Relaxed structures: P63/mmc Hf2S(10-12) on Pbam Ru5Si3(010)

2 cells of Hf2S(10-12) on 4 of Ru5Si3(010), with [1-210] along [101]; the film is strained by −1.8% and −2.8% in the plane and +1.4% along its normal. The learned potential PET-MAD placed the film on the substrate, for up to three pairs of terminations. DFT then relaxed up to 6 Å on each side of the interface, with the rest of the substrate held and the rest of the film rigid, and the same atoms of each slab alone.

The interface (40 Hf, 60 Ru, 20 S and 36 Si atoms), relaxed in r2SCAN+rVV10:
156
Lattice="4.0162 5.2316 0 -12.0485 5.2316 0 0 0 40.32" pbc="T T F"
Ru -10.039 4.869 6.815
Ru -6.023 4.869 6.815
Ru -2.007 4.869 6.815
Ru 2.009 4.869 6.815
Si -2.009 2.356 6.9
Si -10.042 7.587 6.9
Si -6.026 7.587 6.9
Si -2.009 7.587 6.9
Ru 0.003 0.761 7.584
Ru -8.029 5.993 7.584
Ru -4.013 5.993 7.584
Ru 0.003 5.993 7.584
Ru -4.018 3.302 7.997
Ru -0.002 3.302 7.997
Ru -8.034 8.534 7.997
Ru -4.018 8.534 7.997
Si -10.039 4.409 9.082
Si -6.023 4.409 9.082
Si -2.007 4.409 9.082
Si 2.009 4.409 9.082
Ru -2.008 1.724 9.255
Ru -10.04 6.956 9.255
Ru -6.024 6.956 9.255
Ru -2.008 6.956 9.255
Ru -8.032 5.2 10.199
Ru -4.016 5.2 10.199
Ru 0 5.2 10.199
Ru -8.032 10.432 10.199
Si -4.016 2.628 10.28
Si 0.001 2.628 10.28
Si -8.032 7.86 10.28
Si -4.016 7.86 10.28
Ru -6.024 3.492 11.375
Ru -2.007 3.492 11.375
Ru 2.009 3.492 11.375
Ru -6.024 8.724 11.375
Si -10.04 5.912 11.6
Si -6.024 5.912 11.6
Si -2.008 5.911 11.6
Si 2.008 5.912 11.6
Ru -4.016 1.791 12.486
Ru 0 1.791 12.486
Ru -8.032 7.023 12.486
Ru -4.016 7.023 12.486
Ru -8.032 4.407 12.935
Ru -4.016 4.407 12.935
Ru 0 4.407 12.935
Ru -8.032 9.639 12.935
Si -6.024 3.296 13.82
Si -2.008 3.296 13.82
Si 2.008 3.296 13.82
Si -6.024 8.527 13.82
Ru -10.04 6.098 14.085
Ru -6.024 6.098 14.085
Ru -2.008 6.098 14.085
Ru 2.008 6.098 14.085
Ru -3.991 2.609 15.108
Ru -0.024 2.605 15.108
Si -11.999 5.243 15.144
Si -8.064 5.226 15.115
Si -4.027 5.241 15.149
Si -0.005 5.245 15.136
Ru -7.951 7.889 15.195
Ru -4.102 7.868 15.19
Ru -6.041 4.22 16.118
Ru 2.015 4.305 16.128
Ru -1.997 4.426 16.255
Si -2.016 7.077 16.418
Si -10.014 7.156 16.406
Si -2.029 2.041 16.489
Ru -10.041 4.633 16.522
Si -5.998 7.497 16.737
Ru -7.766 6.008 17.303
Ru -0.238 0.778 17.41
Ru -4.182 6.039 17.365
Ru 0.142 6.019 17.373
Ru 0.102 3.332 17.684
Ru -4.078 3.327 17.782
Ru -8.165 8.551 17.953
Ru -3.96 8.646 18.103
Si -5.922 4.682 18.44
Si -2.119 4.395 18.636
Si 1.968 4.776 18.59
Ru -9.868 6.502 18.758
Ru -2.081 6.749 18.864
Si -6.191 9.348 18.951
Ru -1.957 2.09 19.417
Ru -6.121 6.973 19.356
Si 0.691 2.659 19.81
Si -7.887 5.356 19.817
Ru -0.139 4.961 19.862
Ru -0.149 0.137 19.978
Si -4.191 2.338 19.992
Ru -4.073 5.003 20.079
Si -4.054 7.39 20.209
Ru -6.284 3.553 20.691
Hf -8.106 8.171 20.829
Hf -10.166 5.848 21.37
Hf -2.11 5.969 21.583
Hf 1.6 5.001 21.761
Hf -0.543 2.414 22.006
Hf -5.661 6.436 22.266
Hf -4.605 3.671 22.719
Hf -7.723 3.877 22.718
S -6.262 8.922 22.801
S -8.182 6.407 22.888
S -2.156 3.91 23.095
S -0.074 6.43 23.053
Hf 1.933 2.647 23.822
Hf 3.918 5.205 23.752
Hf -2.283 1.84 24.608
Hf -0.263 4.478 24.614
Hf -5.669 8.591 25.348
Hf -4.697 5.824 25.392
Hf -7.662 5.995 25.398
S -4.2 3.324 25.462
S -10.241 5.873 25.497
S -8.226 8.504 25.513
Hf -6.735 3.154 25.553
S -2.144 5.901 25.555
Hf -0.016 2.136 26.491
Hf 1.995 4.753 26.509
Hf -2.302 3.929 27.162
Hf -0.294 6.545 27.162
S -6.169 2.77 28.127
S -4.161 5.385 28.127
Hf -9.671 5.498 28.054
Hf -7.663 8.114 28.054
S -0.172 0.164 28.174
S 1.836 2.78 28.174
Hf -6.708 5.278 28.241
Hf -4.7 7.894 28.241
Hf -2.039 1.615 29.144
Hf -0.031 4.23 29.144
Hf -4.29 3.392 29.855
Hf -2.281 6.008 29.855
S -6.155 4.888 30.74
S -4.147 7.503 30.74
Hf -9.665 7.589 30.681
Hf -7.657 10.205 30.681
S -0.186 2.26 30.816
S 1.822 4.876 30.816
Hf -8.689 4.753 30.894
Hf -6.681 7.369 30.894
Hf -2.039 3.683 31.894
Hf -0.031 6.299 31.894
Hf -6.337 2.963 32.367
Hf -4.329 5.579 32.367
Hf 0.397 1.803 33.281
Hf 2.405 4.419 33.281
Hf -8.656 6.81 33.403
Hf -6.648 9.426 33.403
S -8.144 4.334 33.525
S -6.136 6.95 33.525
S -2.174 1.704 33.55
S -0.166 4.32 33.55

The strained slab of P63/mmc Hf2S(10-12) alone (40 Hf and 20 S atoms), relaxed in r2SCAN+rVV10:
60
Lattice="4.0162 5.2316 0 -12.0485 5.2316 0 0 0 25.6" pbc="T T F"
Hf -9.963 5.723 6.66
Hf -7.956 8.337 6.66
Hf -0.159 2.248 7.279
Hf 1.844 4.858 7.279
S -2.077 3.776 7.988
S -0.069 6.392 7.988
Hf -7.644 3.93 8.145
Hf -5.636 6.546 8.145
S -8.178 6.425 8.311
S -6.171 9.042 8.31
Hf -4.656 3.699 8.378
Hf -2.648 6.314 8.378
Hf -12.03 5.248 9.245
Hf -10.02 7.862 9.248
Hf -2.273 1.829 9.795
Hf -0.264 4.445 9.794
S -4.112 3.273 10.835
S -2.104 5.888 10.835
Hf -7.623 6.005 10.798
Hf -5.615 8.62 10.798
S -10.186 5.904 10.938
S -8.177 8.521 10.938
Hf -6.669 3.171 10.98
Hf -4.66 5.787 10.98
Hf -0.013 2.147 11.848
Hf 1.995 4.762 11.848
Hf -2.259 3.915 12.54
Hf -0.251 6.531 12.54
Hf -9.628 5.484 13.432
Hf -7.62 8.1 13.432
S -6.126 2.756 13.505
S -4.117 5.371 13.505
S -0.129 0.15 13.552
S 1.879 2.766 13.552
Hf -6.665 5.264 13.619
Hf -4.657 7.88 13.619
Hf -1.996 1.601 14.522
Hf 0.012 4.216 14.522
Hf -4.246 3.378 15.233
Hf -2.238 5.994 15.233
S -6.112 4.873 16.118
S -4.104 7.489 16.118
Hf -9.622 7.575 16.059
Hf -7.614 10.191 16.059
S -0.143 2.246 16.194
S 1.865 4.862 16.194
Hf -8.646 4.739 16.272
Hf -6.637 7.355 16.272
Hf -1.996 3.669 17.272
Hf 0.012 6.285 17.272
Hf -6.294 2.949 17.745
Hf -4.286 5.565 17.745
Hf 0.44 1.789 18.659
Hf 2.448 4.405 18.659
Hf -8.613 6.796 18.78
Hf -6.605 9.412 18.78
S -2.131 1.69 18.928
S -8.101 4.32 18.902
S -0.123 4.306 18.928
S -6.093 6.936 18.902

The interface (40 Hf, 60 Ru, 20 S and 36 Si atoms), relaxed in r2SCAN+rVV10:
156
Lattice="4.0162 5.2316 0 -12.0485 5.2316 0 0 0 40.32" pbc="T T F"
Ru -4.014 2.482 6.736
Ru 0.002 2.482 6.736
Si -8.032 5.194 6.651
Si -4.016 5.194 6.651
Si 0 5.194 6.651
Ru -8.03 7.714 6.736
Ru -4.014 7.714 6.736
Si -8.032 10.425 6.651
Ru -10.039 4.418 7.578
Ru -6.022 4.418 7.578
Ru -2.006 4.418 7.578
Ru 2.01 4.418 7.578
Si -2.006 2.003 7.992
Si -10.038 7.235 7.992
Si -6.022 7.235 7.992
Si -2.006 7.235 7.992
Ru 0 0.781 8.874
Ru -8.032 6.012 8.874
Ru -4.016 6.012 8.874
Ru 0 6.012 8.874
Ru -4.017 3.409 9.279
Ru -0.001 3.409 9.279
Ru -8.034 8.64 9.279
Ru -4.017 8.64 9.279
Si -10.04 4.576 10.064
Si -6.023 4.576 10.064
Si -2.007 4.576 10.064
Si 2.009 4.576 10.064
Ru -2.008 1.747 10.425
Ru -10.04 6.979 10.425
Ru -6.024 6.979 10.425
Ru -2.008 6.979 10.425
Si -4.016 2.618 11.498
Si 0 2.618 11.498
Ru -8.034 5.219 11.486
Ru -4.017 5.219 11.486
Ru -0.001 5.219 11.486
Si -8.032 7.849 11.498
Si -4.016 7.849 11.498
Ru -8.034 10.45 11.486
Ru -6.024 3.482 12.546
Ru -2.008 3.482 12.546
Ru 2.008 3.482 12.546
Ru -6.024 8.714 12.546
Si -10.04 5.912 12.81
Si -6.024 5.912 12.81
Si -2.008 5.911 12.81
Si 2.008 5.912 12.81
Ru -4.016 1.791 13.696
Ru 0 1.791 13.696
Ru -8.032 7.023 13.696
Ru -4.016 7.023 13.696
Ru -8.032 4.407 14.145
Ru -4.016 4.407 14.145
Ru 0 4.407 14.145
Ru -8.032 9.639 14.145
Si -6.019 3.219 14.943
Si -2.013 3.177 14.929
Si 1.986 3.243 14.964
Si -6.015 8.565 15.011
Ru -6.025 6.149 15.238
Ru -1.991 6.037 15.27
Ru 2.016 6.007 15.306
Ru -10.058 6.06 15.307
Ru -4.091 2.561 16.341
Si -3.998 5.294 16.32
Ru -8.043 7.849 16.295
Ru -3.957 7.876 16.34
Ru 0.004 2.581 16.414
Si 0 5.135 16.419
Si -8.08 5.228 16.352
Si -7.979 10.383 16.437
Ru -2.08 4.182 17.337
Ru -6.024 4.541 17.348
Si -2.04 1.736 17.502
Ru 2.044 4.29 17.494
Si -6.026 7.156 17.523
Ru -5.951 9.557 17.542
Si -10.077 7.067 17.6
Si -1.992 7.443 17.889
Ru -3.92 6.145 18.566
Ru -0.074 6.068 18.608
Ru -8.084 6.151 18.624
Ru -0.021 0.779 18.706
Ru 0.004 3.469 19.039
Ru -4.479 3.549 19.401
Ru -7.57 3.558 19.42
Si -2.23 4.63 19.552
Si -6.012 5.452 19.557
Si 1.884 5.001 19.779
Si -10.062 5.054 19.801
Ru -2.14 2.271 19.887
Ru -5.979 7.834 19.888
Ru -10.042 7.559 20.106
Ru -1.843 6.684 20.498
Ru -8.123 9.088 20.624
Hf -8.009 6.111 21.346
Hf -0.141 1.239 21.374
Hf -4.243 6.482 21.403
Hf -5.986 3.786 21.623
Hf -3.669 1.897 22.008
Hf -1.809 4.492 22.131
Hf 2.568 3.359 22.792
Hf -6.495 8.508 22.773
S 0.058 3.128 23.147
S -6.078 5.907 23.14
S -3.987 8.505 23.094
S 2.088 5.78 23.211
Hf -2.112 6.916 23.955
Hf -4.122 4.295 24.068
Hf 0.163 5.13 24.731
Hf -1.827 2.512 24.783
S 2.032 3.638 25.63
Hf -6.562 6.194 25.604
Hf -4.544 8.819 25.599
S -0.003 1.059 25.728
S -5.997 3.663 25.723
S -3.978 6.3 25.714
Hf -7.486 9.031 25.723
Hf -9.506 6.353 25.753
Hf -4.131 2.195 26.687
Hf -2.12 4.828 26.678
Hf 0.154 3.028 27.363
Hf 2.162 5.644 27.363
Hf -6.533 4.075 28.255
Hf -4.525 6.69 28.255
S -10.036 6.803 28.328
S -8.028 9.419 28.328
S -3.984 4.177 28.374
Hf -9.496 4.295 28.441
S -1.976 6.793 28.374
Hf -7.488 6.91 28.441
Hf -2.116 2.727 29.344
Hf -0.108 5.342 29.344
Hf 0.134 0.949 30.055
Hf 2.142 3.565 30.055
Hf -4.531 4.599 30.881
S -10.049 4.685 30.941
Hf -2.523 7.215 30.881
S -8.041 7.301 30.941
S -3.97 2.081 31.016
S -1.962 4.697 31.016
Hf -7.516 4.82 31.094
Hf -5.508 7.435 31.094
Hf -0.109 3.274 32.095
Hf 1.899 5.89 32.095
Hf -9.868 6.609 32.568
Hf -7.859 9.225 32.568
Hf -4.553 2.538 33.481
Hf -2.545 5.154 33.481
Hf -5.54 5.378 33.603
Hf -3.532 7.994 33.603
S -8.06 5.239 33.725
S -6.052 7.854 33.725
S -1.982 2.637 33.751
S 0.026 5.252 33.751

The interface (40 Hf, 60 Ru, 20 S and 36 Si atoms), relaxed in r2SCAN+rVV10:
156
Lattice="4.0162 5.2316 0 -12.0485 5.2316 0 0 0 40.32" pbc="T T F"
Si -8.032 5.194 6.736
Si -4.016 5.194 6.736
Si 0 5.194 6.736
Si -8.032 10.425 6.736
Ru -4.014 2.482 6.821
Ru 0.002 2.482 6.821
Ru -8.03 7.714 6.821
Ru -4.014 7.714 6.821
Ru -10.039 4.418 7.663
Ru -6.022 4.418 7.663
Ru -2.006 4.418 7.663
Ru 2.01 4.418 7.663
Si -2.006 2.003 8.077
Si -10.038 7.235 8.077
Si -6.022 7.235 8.077
Si -2.006 7.235 8.077
Ru 0 0.781 8.959
Ru -8.032 6.012 8.959
Ru -4.016 6.012 8.959
Ru 0 6.012 8.959
Ru -4.017 3.409 9.364
Ru -0.001 3.409 9.364
Ru -8.034 8.64 9.364
Ru -4.017 8.64 9.364
Si -10.04 4.576 10.149
Si -6.023 4.576 10.149
Si -2.007 4.576 10.149
Si 2.009 4.576 10.149
Ru -2.008 1.747 10.51
Ru -10.04 6.979 10.51
Ru -6.024 6.979 10.51
Ru -2.008 6.979 10.51
Si -4.016 2.618 11.582
Si 0 2.618 11.582
Ru -8.034 5.219 11.571
Ru -4.017 5.219 11.571
Ru -0.001 5.219 11.571
Si -8.032 7.849 11.582
Si -4.016 7.849 11.582
Ru -8.034 10.45 11.571
Ru -6.024 3.482 12.631
Ru -2.008 3.482 12.631
Ru 2.008 3.482 12.631
Ru -6.024 8.714 12.631
Si -10.04 5.912 12.895
Si -6.024 5.912 12.895
Si -2.008 5.911 12.895
Si 2.008 5.912 12.895
Ru -4.016 1.791 13.781
Ru 0 1.791 13.781
Ru -8.032 7.023 13.781
Ru -4.016 7.023 13.781
Ru -8.032 4.407 14.23
Ru -4.016 4.407 14.23
Ru 0 4.407 14.23
Ru -8.032 9.639 14.23
Si -6.018 3.211 15.036
Si -2.015 3.239 15.048
Si -6.018 8.43 14.996
Si 2.023 3.291 15.067
Ru -1.997 6.043 15.416
Ru 1.973 6.043 15.36
Ru -10.046 6.108 15.352
Ru -6.011 6.068 15.371
Ru 0.041 2.601 16.384
Ru -4.018 7.847 16.409
Si -0.082 0.055 16.456
Ru -4.039 2.572 16.476
Si -3.95 5.143 16.466
Si -0.01 5.167 16.516
Si -8.053 5.269 16.454
Ru -8.043 7.83 16.47
Ru -6.037 4.378 17.437
Ru -6.098 9.599 17.352
Ru -1.99 4.177 17.539
Si -1.992 1.766 17.579
Ru 2.008 4.376 17.594
Si -5.969 7.172 17.737
Si -9.993 7.206 17.798
Si -2.02 7.207 17.767
Ru 0.035 0.928 18.742
Ru -7.855 6.114 18.743
Ru -3.975 6.073 18.658
Ru -0.11 6.003 18.796
Ru -4.132 3.364 19.086
Ru -4.171 8.665 19.053
Si -10.18 4.628 19.612
Si -2.01 4.865 19.731
Ru -8.222 8.782 19.733
Si -5.979 4.609 19.829
Si 2.01 5.121 19.808
Ru -2.038 2.279 19.994
Ru 0.206 3.527 20.029
Ru -9.879 6.806 20.282
Ru -2.253 7.401 20.387
Hf -5.944 7.233 20.778
Ru -3.908 5.269 21.188
Hf -8.15 4.778 21.373
Hf -0.242 0.782 21.668
Hf 0.489 6.272 21.782
S -7.806 8.679 22.094
Hf 1.673 3.446 22.214
Hf -1.451 3.602 22.268
S -1.999 6.092 22.317
S -3.946 3.365 22.497
S -9.911 6.194 22.513
Hf -5.772 4.914 23.212
Hf -3.821 7.502 23.18
Hf -7.964 6.809 23.915
Hf -6.054 9.33 23.874
Hf 1.632 5.515 24.794
Hf -1.339 5.685 24.81
S 0.159 0.332 24.9
S -5.978 2.958 24.927
S 2.16 3.01 24.873
Hf -3.373 3.059 24.892
S -3.917 5.582 24.947
Hf -0.392 2.837 24.969
Hf -7.792 4.454 25.856
Hf -5.762 7.066 25.881
Hf -10.048 6.23 26.558
Hf -8.031 8.848 26.568
S 0.133 2.461 27.529
Hf -5.378 2.574 27.457
S 2.141 5.077 27.529
Hf -3.37 5.19 27.457
Hf -2.414 2.354 27.643
Hf -0.406 4.97 27.643
S -5.919 5.087 27.576
S -3.911 7.703 27.576
Hf -7.774 6.536 28.539
Hf -5.766 9.152 28.539
Hf -0.003 0.479 29.23
Hf 2.005 3.094 29.23
Hf -5.375 4.67 30.071
Hf -3.367 7.285 30.071
S -1.873 1.945 30.168
S -7.925 4.562 30.218
S 0.136 4.561 30.168
S -5.917 7.178 30.218
Hf -2.409 4.451 30.295
Hf -0.401 7.067 30.295
Hf -9.762 6.003 31.213
Hf -7.754 8.619 31.213
Hf -0.023 2.599 31.894
Hf 1.985 5.214 31.894
Hf -7.324 4.094 32.661
Hf -5.316 6.71 32.661
Hf -4.359 3.882 32.804
Hf -2.351 6.498 32.804
S -1.871 4.044 32.906
S 0.137 6.66 32.906
S -7.915 6.648 33.005
S -5.907 9.264 33.005
Hf -11.803 5.532 33.683
Hf -9.795 8.147 33.683

The strained slab of P63/mmc Hf2S(10-12) alone (40 Hf and 20 S atoms), relaxed in r2SCAN+rVV10:
60
Lattice="4.0162 5.2316 0 -12.0485 5.2316 0 0 0 25.6" pbc="T T F"
Hf -8.042 4.537 6.565
Hf -6.032 7.156 6.565
S -9.925 6.037 7.293
S -7.917 8.652 7.293
S -3.94 3.42 7.423
S -1.931 6.036 7.423
Hf -1.427 3.567 7.518
Hf 0.581 6.182 7.518
Hf -0.461 0.731 7.683
Hf 1.547 3.347 7.683
Hf -5.814 4.894 8.392
Hf -3.805 7.509 8.392
Hf -8.102 6.7 9.12
Hf -6.094 9.316 9.12
Hf -3.409 3.026 10.039
Hf -1.401 5.642 10.039
S 0.093 0.302 10.141
S 2.101 2.918 10.141
S -5.966 2.922 10.16
S -3.958 5.538 10.16
Hf -0.456 2.817 10.285
Hf 1.552 5.433 10.285
Hf -7.829 4.39 11.104
Hf -5.821 7.006 11.104
Hf -10.077 6.157 11.815
Hf -8.069 8.773 11.815
Hf -5.407 2.501 12.704
Hf -3.399 5.117 12.704
S 0.104 2.388 12.776
S -5.948 5.014 12.823
S 2.112 5.004 12.776
S -3.94 7.63 12.823
Hf -2.444 2.281 12.89
Hf -0.436 4.897 12.89
Hf -7.803 6.463 13.786
Hf -5.795 9.079 13.786
Hf -0.032 0.406 14.477
Hf 1.976 3.021 14.477
Hf -5.404 4.597 15.318
Hf -3.396 7.213 15.318
S -1.902 1.872 15.415
S 0.106 4.488 15.415
Hf -2.438 4.378 15.541
S -7.954 4.489 15.465
Hf -0.43 6.994 15.541
S -5.946 7.105 15.465
Hf -9.791 5.93 16.459
Hf -7.783 8.546 16.459
Hf -0.052 2.526 17.14
Hf 1.956 5.142 17.14
Hf -7.354 4.021 17.908
Hf -5.345 6.637 17.908
Hf -4.388 3.809 18.051
Hf -2.38 6.425 18.051
S -1.9 3.971 18.152
S 0.108 6.587 18.152
S -7.944 6.575 18.252
S -5.936 9.191 18.252
Hf -11.832 5.459 18.929
Hf -9.824 8.075 18.929
